Relaxed crystal structures

LiSr3VO6 (R-3c), relaxed in PBEsol:
{"group": "R-3c", "cell": {"a": 9.496, "c": 10.873}, "sites": [["Li", "6a", 0, 0, 0.25], ["Sr", "18e", 0.3591, 0, 0.25], ["V", "6b", 0, 0, 0], ["O", "36f", 0.0208, 0.1706, 0.3976]]}

Sr4ZrGe3O12 (Im-3m), relaxed in r2SCAN:
{"group": "Im-3m", "cell": {"a": 7.774}, "sites": [["Sr", "8c", 0.25, 0.25, 0.25], ["Zr", "2a", 0, 0, 0], ["Ge", "6b", 0, 0.5, 0.5], ["O", "12e", 0.263, 0, 0], ["O", "12d", 0.25, 0, 0.5]]}

Sr4HfGe3O12 (Im-3m), relaxed in r2SCAN:
{"group": "Im-3m", "cell": {"a": 7.76}, "sites": [["Sr", "8c", 0.25, 0.25, 0.25], ["Hf", "2a", 0, 0, 0], ["Ge", "6b", 0, 0.5, 0.5], ["O", "12e", 0.262, 0, 0], ["O", "12d", 0.25, 0, 0.5]]}

Sr2HfGeO6 (I41/amd), relaxed in PBEsol:
{"group": "I4_1/amd", "origin": 1, "cell": {"a": 11.178, "c": 15.824}, "sites": [["Sr", "8e", 0, 0, 0.1166], ["Sr", "8e", 0, 0, 0.3763], ["Sr", "16f", 0.2395, 0.25, 0.125], ["Ge", "16h", 0, 0.2473, 0.0012], ["Hf", "16h", 0, 0.2567, 0.4975], ["O", "8c", 0, 0.25, 0.125], ["O", "8d", 0, 0.25, 0.625], ["O", "16h", 0, 0.2453, 0.8825], ["O", "16g", 0.1226, 0.1226, 0], ["O", "16g", 0.3745, 0.3745, 0], ["O", "32i", 0.1185, 0.3656, 0.0017]]}

Sr8Hf2TiGe5O24 (I41/amd), relaxed in r2SCAN:
{"group": "I4_1/amd", "origin": 1, "cell": {"a": 10.982, "c": 15.663}, "sites": [["Sr", "8c", 0, 0.25, 0.125], ["Sr", "8d", 0, 0.25, 0.625], ["Sr", "16h", 0, 0.2497, 0.3769], ["Hf", "8e", 0, 0, 0.252], ["Ti", "4a", 0, 0, 0], ["Ge", "4b", 0, 0, 0.5], ["Ge", "16g", 0.25, 0.25, 0], ["O", "8e", 0, 0, 0.1231], ["O", "8e", 0, 0, 0.3825], ["O", "16f", 0.2483, 0.25, 0.125], ["O", "16g", 0.1269, 0.1269, 0], ["O", "16g", 0.3748, 0.3748, 0], ["O", "32i", 0.1313, 0.3692, -0.0013]]}

Sr4HfTiGe2O12 (P3221), relaxed in r2SCAN:
{"group": "P3_221", "cell": {"a": 11.051, "c": 6.768}, "sites": [["Sr", "3b", 0.3373, 0, "1/6"], ["Sr", "3b", 0.8317, 0, "1/6"], ["Sr", "6c", 0.3324, 0.5018, 0.1689], ["Hf", "3a", 0.3374, 0, "2/3"], ["Ti", "3a", 0.8311, 0, "2/3"], ["Ge", "6c", 0.3327, 0.4999, 0.6658], ["O", "6c", 0.5106, 0.0881, 0.8423], ["O", "6c", 0.2506, 0.0865, 0.8367], ["O", "6c", 0.249, 0.8258, 0.8417], ["O", "3b", 0.083, 0, "1/6"], ["O", "6c", 0.7495, 0.086, 0.8378], ["O", "6c", 0.2493, 0.5839, 0.8344], ["O", "3b", 0.5852, 0, "1/6"]]}

Sr4ZrTiGe2O12 (P3221), relaxed in r2SCAN:
{"group": "P3_221", "cell": {"a": 11.072, "c": 6.781}, "sites": [["Sr", "3b", 0.3373, 0, "1/6"], ["Sr", "3b", 0.8319, 0, "1/6"], ["Sr", "6c", 0.3324, 0.5021, 0.169], ["Zr", "3a", 0.3375, 0, "2/3"], ["Ti", "3a", 0.831, 0, "2/3"], ["Ge", "6c", 0.3326, 0.4997, 0.6658], ["O", "6c", 0.5113, 0.0884, 0.843], ["O", "6c", 0.2504, 0.0867, 0.8372], ["O", "6c", 0.2486, 0.825, 0.8423], ["O", "3b", 0.083, 0, "1/6"], ["O", "6c", 0.7496, 0.0859, 0.8377], ["O", "6c", 0.2493, 0.5838, 0.8344], ["O", "3b", 0.5852, 0, "1/6"]]}
